Relaxed structures from a DFT study of these cases:
- an O vacancy with added H near the interface of amorphous Al2O3 on amorphous InGaZnO4
- an O vacancy near the interface of amorphous Al2O3 on amorphous InGaZnO4

They can include metastable forms and reference structures, such as a clean host or a free molecule. Learned potentials proposed many of the starting structures, and made any amorphous part.

A periodic cell (Al52Ga20HIn20O157Zn20, net moment 1 μB), relaxed in r2SCAN:
270
Lattice="11 0 0 0 11 0 0 0 25.6374" pbc="T T T"
O 0.318 9.931 0.244
Ga 8.299 3.736 0.297
O 7.557 9.463 0.287
In 2.534 3.898 0.462
Zn 6.825 0.22 0.596
O 5.682 7.113 0.62
Zn 3.61 0.594 0.701
In 3.541 7.312 1.031
Ga 5.71 5.228 1.09
O 8.948 5.328 1.058
O 1.426 7.743 1.126
In 9.428 9.101 1.099
O 5.867 3.19 1.168
In 10.94 6.145 1.161
O 3.845 5.279 1.341
H 3.117 10.049 1.53
O 3.077 2.223 1.638
O 9.073 2.645 1.572
O 0.428 0.981 1.73
Zn 10.959 2.891 1.665
Zn 1.562 9.676 1.808
O 5.369 0.264 2.061
O 0.914 4.469 2.164
Ga 5.726 2.022 2.535
O 9.705 7.495 2.523
O 8.883 10.502 2.598
O 6.377 5.571 2.874
Zn 8.464 5.776 2.942
O 4.265 7.893 2.946
Ga 10.458 0.293 3.125
Ga 2.846 2.007 3.429
Zn 8.782 2.785 3.486
O 0.498 9.691 3.463
In 4.382 9.94 3.565
O 7.131 1.836 3.693
O 1.162 6.712 3.664
O 4.605 2.63 3.895
Ga 10.818 7.937 3.948
Zn 5.025 4.657 4.032
Ga 1.353 4.857 3.951
O 2.895 0.304 4.069
O 9.279 4.476 4.208
In 6.113 7.355 4.243
Zn 2.976 7.123 4.273
O 6.223 9.426 4.321
O 1.64 2.974 4.35
In 7.686 10.908 4.413
O 10.046 1.466 4.452
O 3.224 5.176 4.538
O 7.99 6.907 5.012
Zn 1.655 10.094 5.033
O 3.112 8.828 5.157
Ga 5.684 2.333 5.532
O 6.216 4.115 5.513
Zn 0.047 2.808 5.611
O 10.753 8.074 5.744
O 0.794 4.836 5.827
O 8.95 10.127 5.846
In 8.288 4.975 5.946
O 6.648 0.885 6.041
O 5.114 6.779 6.043
In 2.734 3.977 6.327
O 4.084 2.248 6.549
Zn 0.337 6.465 6.713
In 8.763 8.197 6.686
O 1.006 10.664 6.766
In 4.001 8.238 6.984
In 9.954 0.424 7.112
Zn 2.723 0.848 7.108
O 1.439 2.476 7.146
O 9.688 2.549 7.103
Zn 5.642 5.345 7.356
O 9.459 6.231 7.373
O 4.222 10.343 7.378
O 1.861 7.546 7.586
O 7.424 4.451 7.79
O 7.001 8.762 7.794
Ga 0.915 9.138 7.846
In 6.386 10.807 7.795
O 3.963 4.47 7.954
O 8.357 0.373 8.515
In 8.018 2.571 8.541
Ga 4.332 2.692 8.508
O 10.184 8.899 8.454
O 6.005 1.892 8.63
In 0.22 3.076 8.76
Zn 8.541 5.54 9.008
O 3.271 1.152 9.091
O 4.222 8.273 9.109
O 10.857 1.01 9.288
O 5.906 6.062 9.263
O 1.958 9.69 9.347
Ga 3.861 10.168 9.275
O 9.442 3.854 9.646
Zn 2.26 7.525 9.582
In 6.33 8.104 9.664
Zn 1.565 0.492 9.975
O 1.649 3.895 10.007
O 5.623 10.426 9.963
Ga 9.995 7.949 10.069
O 8.321 7.088 10.213
O 4.492 3.384 10.362
Ga 4.691 5.251 10.352
O 0.474 6.932 10.388
In 9.301 0.228 10.496
Zn 5.95 1.435 10.569
O 7.885 1.791 10.696
O 3.181 6.346 10.79
Ga 2.83 2.98 11.171
O 9.757 9.367 11.284
O 2.072 1.37 11.585
In 1.201 5.331 11.609
In 9.142 3.092 11.693
O 3.41 9.329 11.791
O 5.412 5.893 12.024
Zn 7.494 6.377 11.973
Ga 4.221 7.484 11.97
O 5.922 8.426 11.988
Zn 5.08 10.313 12.229
O 5.138 1.235 12.282
O 10.968 3.662 12.295
O 10.055 1.021 12.474
O 8.105 4.671 12.478
O 2.801 4.162 12.56
Ga 0.865 1.242 12.936
Ga 9.809 8.922 13.084
O 8.308 7.775 13.255
Ga 2.301 9.124 13.276
Zn 4.332 4.851 13.424
O 0.553 8.28 13.405
O 3.246 7.357 13.501
O 0.578 5.614 13.645
Ga 5.932 2.018 13.695
O 7.795 2.204 13.769
Ga 6.687 8.461 13.795
O 1.498 10.754 13.837
O 5.863 3.825 14.033
Al 0.05 3.998 14.093
Al 7.719 4.088 14.093
O 6.279 10.22 14.054
O 0.789 2.379 14.344
O 9.518 9.994 14.55
Al 0.649 6.996 14.638
In 9.309 1.108 14.769
O 9.408 3.823 14.863
O 7.441 5.6 15.07
O 3.085 9.251 15.085
O 5.719 7.625 15.235
O 4.111 5.702 15.33
Al 3.628 7.526 15.312
O 5.332 1.46 15.395
O 10.201 7.271 15.594
Al 1.904 10.459 15.58
O 1.966 6.785 15.746
Al 6.196 10.939 15.666
O 3.05 3.388 15.782
Al 5.802 5.723 15.842
O 0.669 4.255 16.009
Al 8.645 6.516 16.04
Al 9.818 9.016 16.026
Al 1.377 2.506 16.066
Al 2.447 5.049 16.056
O 7.842 0.322 16.221
O 2.222 0.991 16.293
O 8.178 8.277 16.338
Al 4.586 2.777 16.397
O 0.453 9.697 16.36
O 10.497 1.883 16.514
Al 9.78 3.584 16.679
O 5.716 4.131 16.79
O 5.527 9.767 16.791
Al 6.509 8.239 16.936
O 8.05 2.838 17.244
O 8.925 5.175 17.198
O 3.95 7.68 17.28
O 6.639 6.414 17.382
Al 7.261 4.361 17.625
O 2.727 10.186 17.727
Al 7.892 1.173 17.771
O 2.507 5.212 17.832
Al 4.181 9.326 17.84
O 4.275 1.956 17.916
O 1.527 2.597 18.041
Al 2.623 1.063 18.134
Al 0.983 9.607 18.072
Al 2.718 6.884 18.31
O 10.314 3.54 18.497
O 1.365 7.964 18.542
O 6.473 0.553 18.633
Al 10.87 1.807 18.631
Al 1.153 4.316 18.648
O 10.189 9.121 18.569
O 6.748 8.527 18.713
O 0.852 0.228 18.829
O 9.302 0.844 18.776
O 0.123 5.767 18.895
Al 9.456 5.074 19.215
Al 7.206 6.815 19.153
O 7.47 4.77 19.335
O 8.944 6.861 19.335
Al 10.697 7.464 19.273
Al 5.108 1.54 19.455
O 4.552 9.362 19.629
Al 9.479 10.326 19.66
Al 6.378 9.996 19.783
O 3.325 0.917 19.883
O 3.451 6.759 19.926
O 1.885 4.254 20.338
O 5.947 6.415 20.349
O 0.443 1.94 20.446
O 5.993 2.826 20.427
O 7.989 10.18 20.506
Al 0.968 0.223 20.718
Al 4.838 7.784 20.734
Al 6.155 4.647 20.779
O 2.057 9.772 20.837
O 5.565 0.379 20.867
O 9.772 4.731 20.946
Al 3.743 10.494 20.921
Al 2.95 5.496 21.045
O 0.107 7.498 21.004
O 10.436 10.4 21.098
Al 1.306 3.014 21.476
O 6.189 8.799 21.472
O 4.379 4.595 21.614
Al 6.604 1.683 21.793
Al 0.058 5.802 21.816
Al 1.666 8.188 21.766
O 3.608 8.246 22.007
Al 7.601 9.617 22.131
O 8.275 2.346 22.233
O 1.829 6.295 22.15
O 7.196 4.872 22.292
Al 8.871 4.193 22.381
O 1.015 0.485 22.54
O 2.705 2.467 22.489
O 0.45 3.995 22.635
O 3.861 10.923 22.73
Al 4.147 3.395 22.898
Al 10.618 10.257 22.881
O 6.997 0.11 22.987
O 9.064 9.082 23.001
O 5.628 2.447 23.088
O 9.803 5.952 23.108
Al 2.49 0.869 23.308
O 0.785 8.873 23.279
O 5.026 6.439 23.588
Al 4.164 7.918 23.627
Al 6.581 5.758 23.71
Al 5.353 10.812 23.681
Al 9.284 7.47 23.783
Al 8.709 1.717 23.858
O 10.015 0.54 24.191
O 9.317 3.538 24.19
O 7.586 7.159 24.211
Al 0.094 3.966 24.326
O 5.381 9.125 24.26
O 4.06 3.492 24.666
O 2.863 8.078 24.786
O 2.191 0.563 24.98
Al 5.729 2.67 24.978
Al 1.054 8.419 25.014
O 5.174 0.836 25.121
O 6.683 4.569 25.069
O 7.495 1.933 25.152
O 1 5.185 25.203
O 10.279 7.691 25.244
Al 6.56 8.201 25.229
O 0.609 2.607 25.338
Al 0.471 0.765 25.509

A periodic cell (Al52Ga20HIn20O157Zn20, charge +3), relaxed in r2SCAN:
270
Lattice="11 0 0 0 11 0 0 0 25.6374" pbc="T T T"
Ga 8.371 3.724 0.173
O 7.594 9.679 0.426
O 0.396 9.854 0.395
Zn 3.528 0.832 0.52
In 2.59 3.997 0.508
In 3.63 7.324 0.736
O 5.789 7.288 0.839
O 1.427 7.489 0.896
Zn 8.035 0.754 1.109
Ga 5.799 5.329 1.147
In 10.912 6.057 1.051
In 9.435 8.992 1.067
O 5.876 3.247 1.208
O 8.991 5.183 1.161
O 3.927 5.384 1.372
O 9.098 2.487 1.502
H 5.518 10.659 1.532
Zn 10.99 2.856 1.621
O 3.177 2.301 1.713
O 0.551 0.992 1.811
Zn 1.558 9.14 1.953
O 4.861 0.137 2.068
O 0.947 4.422 2.127
Ga 5.519 1.96 2.394
O 9.627 7.428 2.548
O 3.367 8.53 2.475
O 9.046 10.523 2.508
O 7.173 1.335 2.986
O 6.405 5.596 2.987
Zn 8.535 5.64 3.019
Ga 10.635 0.218 3.175
Zn 8.667 2.59 3.437
Ga 2.785 1.912 3.462
O 0.469 9.549 3.523
O 1.087 6.687 3.579
In 4.292 9.893 3.801
O 4.616 2.461 3.918
Ga 1.408 4.858 3.885
Zn 2.944 7.122 3.948
Ga 10.691 7.817 4.007
O 6.205 9.17 3.983
Zn 5.088 4.537 4.086
O 2.755 0.227 4.157
O 9.278 4.207 4.213
In 7.674 10.668 4.25
O 1.662 2.988 4.358
O 3.29 5.216 4.413
O 10.052 1.323 4.53
In 6.347 7.188 4.481
O 8.221 6.719 5.097
O 3.162 8.628 5.144
Zn 1.601 9.829 5.111
O 6.395 3.831 5.386
Zn 10.994 2.923 5.533
Ga 5.567 2.204 5.604
O 6.45 0.627 5.715
O 0.835 4.892 5.755
O 10.803 8.041 5.789
O 8.881 9.988 5.759
In 8.44 4.723 6.053
O 5.194 6.689 6.126
In 2.703 3.964 6.286
O 3.974 2.189 6.529
O 0.953 10.624 6.739
In 9.912 0.515 6.813
Zn 0.407 6.447 6.793
In 8.853 8.107 6.811
O 9.545 2.687 6.944
In 3.961 8.11 7.028
Zn 2.603 0.836 7.087
O 1.339 2.508 7.098
O 4.199 10.251 7.274
O 9.559 6.106 7.44
Zn 5.671 5.365 7.528
O 1.854 7.575 7.633
In 6.407 10.728 7.66
O 7.391 4.464 7.839
O 7.031 8.675 7.775
O 3.977 4.431 7.851
Ga 0.883 9.171 7.931
O 8.385 0.392 8.282
O 5.994 1.842 8.45
In 7.999 2.553 8.545
Ga 4.324 2.674 8.496
O 10.165 8.843 8.5
In 0.224 3.075 8.78
O 3.272 1.114 9.02
O 10.896 0.983 9.104
Zn 8.572 5.493 9.081
O 4.213 8.26 9.113
Ga 3.876 10.165 9.19
O 5.888 6.075 9.362
O 1.962 9.711 9.366
O 9.444 3.781 9.647
Zn 2.272 7.542 9.655
In 6.329 8.128 9.713
O 5.686 10.389 9.771
Zn 1.562 0.523 9.977
O 1.669 3.891 9.996
Ga 9.995 7.894 10.134
O 8.318 7.057 10.226
In 9.365 0.175 10.308
O 4.509 3.383 10.312
O 0.491 6.903 10.395
Zn 5.993 1.27 10.486
Ga 4.721 5.245 10.489
O 7.893 1.699 10.575
O 3.203 6.347 10.831
Ga 2.862 2.988 11.169
O 9.716 9.358 11.247
O 2.114 1.38 11.568
In 1.195 5.305 11.639
In 9.128 2.963 11.735
O 3.404 9.352 11.795
Zn 7.533 6.37 12.037
Ga 4.227 7.504 12.011
O 5.91 8.47 11.97
O 5.432 5.915 12.117
O 10.125 0.992 12.169
O 5.196 1.222 12.218
O 10.972 3.622 12.309
O 8.144 4.639 12.445
Zn 4.979 10.332 12.413
O 2.833 4.163 12.554
Ga 0.832 1.265 12.871
Ga 9.792 9.005 13.074
O 8.305 7.829 13.242
Ga 2.261 9.136 13.265
O 0.515 8.304 13.378
Zn 4.334 4.834 13.498
O 3.207 7.385 13.503
Ga 5.996 1.996 13.648
O 0.509 5.623 13.627
O 7.88 2.179 13.685
Ga 6.688 8.488 13.808
O 1.478 10.785 13.787
O 5.905 3.795 13.989
Al 10.996 4 14.109
Al 7.723 4.12 14.081
O 6.246 10.246 14.07
O 0.569 2.275 14.374
O 9.513 10.081 14.539
Al 0.61 7.015 14.617
In 9.344 1.185 14.892
O 9.362 3.828 14.903
O 7.427 5.656 15.033
O 3.062 9.294 15.065
O 5.701 7.673 15.233
O 4.107 5.737 15.324
Al 3.597 7.566 15.315
O 5.344 1.499 15.353
Al 1.88 10.509 15.537
O 10.178 7.32 15.585
O 3.03 3.413 15.728
O 1.938 6.805 15.714
Al 6.188 10.983 15.685
Al 5.799 5.791 15.847
O 0.657 4.266 15.948
Al 2.427 5.075 16.039
Al 8.62 6.566 16.039
Al 9.805 9.067 16.021
Al 1.342 2.529 16.074
O 7.831 0.38 16.248
O 2.204 1.027 16.275
O 8.154 8.339 16.312
O 0.44 9.755 16.337
Al 4.581 2.819 16.357
O 10.482 1.934 16.611
Al 9.751 3.638 16.728
O 5.716 4.179 16.76
O 5.516 9.816 16.807
Al 6.5 8.295 16.946
O 8.907 5.229 17.202
O 8.035 2.893 17.286
O 3.924 7.727 17.272
O 6.639 6.469 17.379
Al 7.236 4.418 17.645
O 2.72 10.242 17.739
Al 7.882 1.23 17.804
O 2.482 5.252 17.81
Al 4.163 9.372 17.844
O 4.269 2.003 17.881
O 1.529 2.643 18.038
Al 2.62 1.108 18.125
Al 0.972 9.663 18.05
Al 2.697 6.921 18.305
O 10.318 3.603 18.521
O 1.356 8.02 18.532
O 10.172 9.169 18.538
O 6.452 0.62 18.648
Al 10.86 1.853 18.637
Al 1.168 4.353 18.681
O 6.738 8.579 18.726
O 0.843 0.27 18.838
O 9.283 0.894 18.812
O 0.142 5.808 18.961
Al 9.457 5.124 19.247
Al 7.211 6.867 19.162
O 8.95 6.911 19.332
Al 10.696 7.519 19.266
Al 5.083 1.62 19.441
O 7.447 4.847 19.355
O 4.562 9.441 19.641
Al 9.466 10.355 19.652
Al 6.374 10.079 19.765
O 3.357 0.981 19.884
O 3.448 6.803 19.915
O 1.952 4.278 20.341
O 5.931 2.942 20.422
O 5.951 6.503 20.378
O 0.459 1.985 20.451
O 7.975 10.197 20.509
Al 0.949 0.268 20.723
Al 4.824 7.858 20.708
Al 6.142 4.752 20.819
O 5.604 0.473 20.904
O 2.08 9.856 20.887
Al 3.771 10.573 20.945
O 9.737 4.765 20.972
O 0.096 7.579 20.997
Al 2.948 5.563 21.068
O 10.422 10.436 21.092
Al 1.335 3.055 21.469
O 6.136 8.868 21.558
Al 6.569 1.833 21.74
O 4.379 4.707 21.719
Al 0.028 5.865 21.802
Al 1.66 8.233 21.752
O 3.606 8.268 21.992
O 1.798 6.354 22.145
Al 7.581 9.659 22.131
O 8.237 2.408 22.246
Al 8.853 4.275 22.442
O 7.15 4.963 22.369
O 2.709 2.478 22.526
O 0.969 0.523 22.571
O 0.476 4.039 22.612
O 3.919 10.966 22.781
Al 4.134 3.438 22.933
Al 10.598 10.261 22.862
O 9.039 9.122 22.984
O 7.122 0.202 23.079
O 5.623 2.483 23.118
O 9.752 6.039 23.061
Al 2.478 0.855 23.293
O 0.749 8.898 23.273
Al 4.233 8.131 23.597
Al 8.495 1.43 23.734
Al 6.543 5.879 23.787
Al 9.238 7.524 23.753
Al 5.422 10.971 23.785
O 4.982 6.595 23.862
O 9.358 3.679 24.188
O 9.946 0.454 24.253
Al 0.142 3.846 24.286
O 7.566 7.272 24.313
O 5.443 9.273 24.339
O 4.068 3.553 24.708
O 2.892 8.348 24.73
O 2.158 0.453 24.965
Al 5.742 2.729 25.019
Al 1.054 8.433 24.967
O 7.545 2.02 25.145
O 6.697 4.672 25.143
O 5.172 0.982 25.202
O 1.029 5.077 25.168
O 10.239 7.691 25.218
O 0.596 2.5 25.34
Al 6.61 8.386 25.353
Al 0.471 0.679 25.557

A periodic cell (Al52Ga20HIn20O157Zn20, charge +3), relaxed in r2SCAN:
270
Lattice="11 0 0 0 11 0 0 0 25.6374" pbc="T T T"
Ga 8.374 3.697 0.234
O 0.404 9.8 0.373
O 7.732 9.756 0.418
In 2.628 4.078 0.526
In 3.8 7.375 0.496
Zn 3.557 0.802 0.696
O 1.563 7.413 0.669
O 5.903 7.345 0.928
Zn 8.031 0.703 1.126
In 10.942 6.036 1.056
In 9.48 8.982 1.137
O 8.988 5.175 1.165
Ga 5.838 5.356 1.224
O 5.873 3.287 1.272
O 3.961 5.49 1.347
O 9.168 2.444 1.48
Zn 0.089 2.804 1.595
O 3.022 2.387 1.701
O 0.551 0.927 1.78
Zn 1.611 9.004 1.895
O 4.792 0.275 2.123
O 0.929 4.427 2.133
O 3.436 8.507 2.313
Ga 5.6 1.899 2.403
O 9.718 7.383 2.536
O 9.101 10.475 2.588
O 7.268 1.343 3.009
O 6.456 5.608 3.026
Zn 8.571 5.624 3.047
Ga 10.704 0.178 3.199
Zn 8.767 2.567 3.427
Ga 2.881 1.93 3.47
O 1.181 6.71 3.467
O 0.568 9.508 3.473
In 4.322 9.937 3.616
Zn 3.069 7.12 3.79
O 4.687 2.526 3.912
Ga 1.479 4.878 3.864
Ga 10.788 7.799 3.994
O 6.213 9.176 4.024
Zn 5.142 4.534 4.094
O 2.791 0.274 4.238
O 9.328 4.189 4.223
In 7.682 10.649 4.256
O 1.75 3.025 4.367
O 3.352 5.249 4.381
O 10.161 1.319 4.541
In 6.372 7.207 4.505
O 3.251 8.618 5.022
O 8.256 6.708 5.089
Zn 1.7 9.828 5.082
O 6.433 3.867 5.436
Zn 0.059 2.943 5.51
Ga 5.618 2.224 5.593
O 6.554 0.684 5.747
O 0.887 4.927 5.722
O 10.842 8.022 5.767
O 8.924 9.984 5.751
In 8.47 4.715 6.056
O 5.238 6.679 6.147
In 2.752 3.978 6.263
O 4.029 2.204 6.526
O 0.991 10.613 6.707
In 9.951 0.522 6.776
Zn 0.442 6.444 6.795
In 8.891 8.103 6.786
O 9.601 2.699 6.949
In 3.977 8.123 6.95
Zn 2.651 0.837 7.013
O 1.387 2.521 7.081
O 4.228 10.255 7.235
O 9.596 6.102 7.44
Zn 5.704 5.345 7.525
O 1.888 7.585 7.601
In 6.444 10.729 7.646
O 7.076 8.681 7.764
O 3.995 4.433 7.862
O 7.43 4.459 7.858
Ga 0.915 9.179 7.908
O 8.426 0.396 8.266
O 6.016 1.837 8.47
In 8.026 2.545 8.535
Ga 4.342 2.666 8.484
O 10.2 8.832 8.479
In 0.243 3.063 8.746
O 3.292 1.104 8.993
O 10.931 0.975 9.099
Zn 8.612 5.484 9.081
O 4.233 8.25 9.057
Ga 3.897 10.157 9.135
O 5.914 6.061 9.369
O 1.992 9.7 9.351
Zn 2.305 7.529 9.617
O 9.476 3.769 9.656
In 6.334 8.117 9.675
O 5.698 10.372 9.758
Zn 1.601 0.518 9.958
O 1.664 3.878 10.002
Ga 10.019 7.88 10.102
O 8.34 7.047 10.219
In 9.388 0.167 10.28
O 4.511 3.377 10.314
O 0.513 6.887 10.382
Zn 6.007 1.261 10.473
Ga 4.729 5.238 10.474
O 7.909 1.684 10.566
O 3.213 6.34 10.82
Ga 2.868 2.979 11.162
O 9.73 9.344 11.216
O 2.123 1.369 11.571
In 1.188 5.28 11.628
In 9.135 2.951 11.718
O 3.392 9.334 11.804
Zn 7.535 6.35 12.006
Ga 4.218 7.494 12.006
O 5.897 8.464 11.961
O 5.432 5.906 12.117
O 10.107 0.967 12.17
O 5.203 1.208 12.206
O 10.996 3.553 12.332
O 8.159 4.626 12.447
Zn 4.976 10.321 12.374
O 2.82 4.148 12.559
Ga 0.814 1.278 12.848
Ga 9.779 8.987 13.031
O 8.292 7.813 13.227
Ga 2.243 9.125 13.259
O 0.5 8.285 13.373
Zn 4.332 4.826 13.474
O 3.194 7.371 13.502
Ga 5.985 1.983 13.643
O 0.476 5.59 13.615
O 7.867 2.168 13.688
Ga 6.669 8.473 13.78
O 1.447 10.775 13.772
O 5.893 3.783 13.987
Al 10.976 3.967 14.121
Al 7.713 4.101 14.074
O 6.227 10.225 14.073
O 0.498 2.21 14.409
O 9.498 10.065 14.497
Al 0.592 6.986 14.597
In 9.352 1.17 14.856
O 9.342 3.816 14.916
O 7.408 5.634 15.036
O 2.992 9.263 15.095
O 5.678 7.656 15.224
O 4.079 5.709 15.322
Al 3.558 7.537 15.308
O 5.33 1.487 15.354
Al 1.802 10.489 15.517
O 10.159 7.296 15.564
O 2.993 3.367 15.735
O 1.907 6.763 15.71
Al 6.176 10.973 15.679
Al 5.773 5.762 15.833
O 0.63 4.227 15.948
Al 2.4 5.034 16.032
Al 8.609 6.542 16.027
Al 9.773 9.045 15.954
Al 1.302 2.488 16.104
O 7.83 0.362 16.233
O 2.15 0.974 16.309
O 8.137 8.318 16.293
Al 4.554 2.795 16.36
O 0.377 9.748 16.367
O 10.428 1.905 16.657
Al 9.721 3.622 16.741
O 5.685 4.16 16.765
O 5.482 9.812 16.808
Al 6.47 8.274 16.898
O 8.888 5.223 17.215
O 8.013 2.9 17.294
O 3.887 7.701 17.271
O 6.604 6.455 17.372
Al 7.202 4.42 17.652
Al 7.904 1.233 17.771
O 2.437 5.218 17.804
Al 4.129 9.341 17.837
O 2.694 10.218 17.833
O 4.226 1.99 17.888
O 1.49 2.619 18.057
Al 0.918 9.657 18.088
Al 2.578 1.082 18.155
Al 2.638 6.892 18.278
O 10.282 3.587 18.548
O 1.306 7.994 18.52
O 6.439 0.673 18.593
O 10.155 9.17 18.644
Al 10.813 1.828 18.674
Al 1.143 4.324 18.705
O 6.723 8.593 18.672
O 0.81 0.268 18.873
O 9.216 0.854 18.882
O 0.127 5.782 19.021
Al 7.187 6.877 19.134
Al 9.426 5.114 19.261
O 8.921 6.9 19.314
Al 10.664 7.505 19.29
Al 5.049 1.656 19.448
O 7.393 4.856 19.365
Al 6.361 10.161 19.591
O 4.6 9.413 19.679
Al 9.369 10.305 19.736
O 3.341 0.994 19.911
O 3.401 6.766 19.888
O 1.958 4.239 20.35
O 5.883 2.954 20.45
O 5.938 6.557 20.376
O 0.428 1.976 20.489
O 7.837 9.99 20.55
Al 4.724 7.818 20.684
Al 0.897 0.256 20.766
Al 6.108 4.783 20.842
O 5.61 0.444 20.857
O 2.051 9.854 20.897
Al 3.751 10.585 20.948
O 9.661 4.787 20.996
O 0.037 7.579 21.023
Al 2.894 5.56 21.08
O 10.331 10.494 21.155
Al 1.325 3.041 21.491
O 4.356 4.766 21.748
Al 6.552 1.821 21.762
Al 10.964 5.854 21.826
Al 1.615 8.218 21.765
O 3.519 8.199 21.974
O 5.934 8.71 22.039
O 1.73 6.333 22.15
O 8.194 2.471 22.234
Al 7.456 9.64 22.238
O 7.067 5.034 22.426
Al 8.777 4.319 22.471
O 0.984 0.49 22.619
O 2.702 2.481 22.564
O 0.44 4.032 22.605
O 3.942 10.94 22.8
Al 4.125 3.466 22.942
Al 10.523 10.277 22.908
O 8.972 9.121 23.019
O 7.084 0.267 23.052
O 5.585 2.481 23.115
O 9.679 6.014 23.104
Al 2.496 0.859 23.337
Al 4.591 8.375 23.347
O 0.678 8.879 23.262
Al 8.559 1.601 23.775
Al 9.176 7.52 23.785
Al 5.439 0.133 23.867
Al 6.458 5.95 23.873
O 4.904 6.777 24.05
O 9.34 3.562 24.186
O 9.926 0.473 24.253
Al 0.141 3.766 24.278
O 7.511 7.33 24.359
O 5.48 9.45 24.52
O 2.957 8.69 24.616
O 4.091 3.711 24.688
H 2.952 9.66 24.782
Al 0.942 8.399 24.931
O 2.243 0.344 25.01
Al 5.717 2.834 25.07
O 5.069 1.152 25.211
O 7.505 2.058 25.17
O 6.671 4.708 25.171
O 0.987 5.009 25.165
O 10.21 7.662 25.236
O 0.64 2.413 25.28
Al 6.659 8.498 25.463
Al 0.512 0.628 25.569
